Relaxed crystal structures

Bi2AsS2 (C2/m), relaxed in rev-vdW-DF2:
{"group": "C2/m", "cell": {"a": 10.856, "b": 4.082, "c": 12.676, "beta": 113.12}, "sites": [["Bi", "4i", 0.0861, 0, 0.3973], ["Bi", "4i", 0.2722, 0, 0.8316], ["As", "4i", 0.1159, 0, 0.0076], ["S", "4i", 0.3328, 0, 0.4194], ["S", "4i", 0.4774, 0, 0.7655]]}

BiSI (P-3m1), relaxed in r2SCAN+rVV10:
{"group": "P-3m1", "cell": {"a": 4.148, "c": 13.163}, "sites": [["Bi", "2c", 0, 0, 0.205], ["S", "2d", "1/3", "2/3", 0.1036], ["I", "2d", "2/3", "1/3", 0.3704]]}

BiSiS3 (R-3), relaxed in rev-vdW-DF2:
{"group": "R-3", "cell": {"a": 6.551, "c": 19.605}, "sites": [["Bi", "6c", 0, 0, 0.3331], ["Si", "6c", 0, 0, 0.0583], ["S", "18f", 0.3137, -0.0017, 0.0913]]}

BiSBr (P-3m1), relaxed in rev-vdW-DF2:
{"group": "P-3m1", "cell": {"a": 4.072, "c": 12.467}, "sites": [["Bi", "2c", 0, 0, 0.2216], ["S", "2d", "1/3", "2/3", 0.1078], ["Br", "2d", "2/3", "1/3", 0.379]]}

Bi2Se2S (R-3m), relaxed in rev-vdW-DF2:
{"group": "R-3m", "cell": {"a": 4.119, "c": 28.64}, "sites": [["S", "3a", 0, 0, 0], ["Bi", "6c", 0, 0, 0.397], ["Se", "6c", 0, 0, 0.2137]]}

Bi2Se2S (P-3c1), relaxed in rev-vdW-DF2:
{"group": "P-3c1", "cell": {"a": 10.854, "c": 20.124}, "sites": [["S", "2b", 0, 0, 0], ["S", "12g", 0.1423, 0.4291, -0.0006], ["Bi", "4d", "1/3", "2/3", 0.0919], ["Bi", "12g", 0.191, 0.2395, 0.0902], ["Bi", "12g", 0.4772, 0.0959, 0.0915], ["Se", "4d", "2/3", "1/3", 0.1723], ["Se", "12g", 0.8121, 0.7615, 0.1696], ["Se", "12g", 0.5232, 0.9033, 0.1718]]}

Bi2SeS2 (P321), relaxed in rev-vdW-DF2:
{"group": "P321", "cell": {"a": 10.749, "c": 19.849}, "sites": [["S", "2d", "1/3", "2/3", 0.0774], ["S", "6g", 0.1878, 0.2389, 0.0802], ["S", "6g", 0.4771, 0.0969, 0.0779], ["Bi", "2d", "2/3", "1/3", 0.1499], ["Bi", "6g", 0.809, 0.7604, 0.1516], ["Bi", "6g", 0.523, 0.904, 0.1504], ["S", "2c", 0, 0, 0.2445], ["S", "6g", 0.1422, 0.4291, 0.2438], ["S", "6g", 0.8577, 0.5711, 0.2451], ["Bi", "2d", "1/3", "2/3", 0.3386], ["Bi", "6g", 0.1909, 0.2393, 0.3367], ["Bi", "6g", 0.4771, 0.0959, 0.3381], ["Se", "2d", "2/3", "1/3", 0.4211], ["Se", "6g", 0.812, 0.7616, 0.4185], ["Se", "6g", 0.5232, 0.9034, 0.4205]]}

Bi2TeS2 (P321), relaxed in rev-vdW-DF2:
{"group": "P321", "cell": {"a": 10.95, "c": 20.339}, "sites": [["S", "2d", "1/3", "2/3", 0.0751], ["S", "6g", 0.1876, 0.2391, 0.0782], ["S", "6g", 0.477, 0.0969, 0.0757], ["Bi", "2d", "2/3", "1/3", 0.1435], ["Bi", "6g", 0.8089, 0.7603, 0.1452], ["Bi", "6g", 0.5228, 0.9039, 0.1439], ["S", "2c", 0, 0, 0.2346], ["S", "6g", 0.1422, 0.4292, 0.2338], ["S", "6g", 0.8577, 0.571, 0.2351], ["Bi", "2d", "1/3", "2/3", 0.3236], ["Bi", "6g", 0.1907, 0.2392, 0.3218], ["Bi", "6g", 0.4774, 0.096, 0.3232], ["Te", "2d", "2/3", "1/3", 0.4159], ["Te", "6g", 0.8118, 0.7618, 0.4133], ["Te", "6g", 0.5236, 0.9036, 0.4151]]}

Bi2TeS2 (R-3m), relaxed in rev-vdW-DF2:
{"group": "R-3m", "cell": {"a": 4.153, "c": 58.057}, "sites": [["S", "6c", 0, 0, 0.3557], ["Bi", "6c", 0, 0, 0.046], ["S", "6c", 0, 0, 0.744], ["Bi", "6c", 0, 0, 0.4415], ["Te", "6c", 0, 0, 0.1402]]}

Bi2Te2S (P-3m1), relaxed in rev-vdW-DF2:
{"group": "P-3m1", "cell": {"a": 4.26, "c": 10.27}, "sites": [["S", "1a", 0, 0, 0], ["Bi", "2d", "1/3", "2/3", 0.1696], ["Te", "2d", "2/3", "1/3", 0.3454]]}

Bi2TeS2 (Pnma), relaxed in rev-vdW-DF2:
{"group": "Pnma", "cell": {"a": 12.494, "b": 4.114, "c": 11.514}, "sites": [["Bi", "4c", 0.5141, 0.25, 0.1868], ["Bi", "4c", 0.6432, 0.75, 0.4667], ["Te", "4c", 0.6357, 0.75, 0.0516], ["S", "4c", 0.6966, 0.25, 0.3173], ["S", "4c", 0.451, 0.75, 0.3723]]}

Bi2TeS2 (R3m), relaxed in rev-vdW-DF2:
{"group": "R3m", "cell": {"a": 4.154, "c": 28.859}, "sites": [["S", "3a", 0, 0, 0], ["Bi", "3a", 0, 0, 0.3974], ["Te", "3a", 0, 0, 0.7945], ["Bi", "3a", 0, 0, 0.6056], ["S", "3a", 0, 0, 0.2235]]}
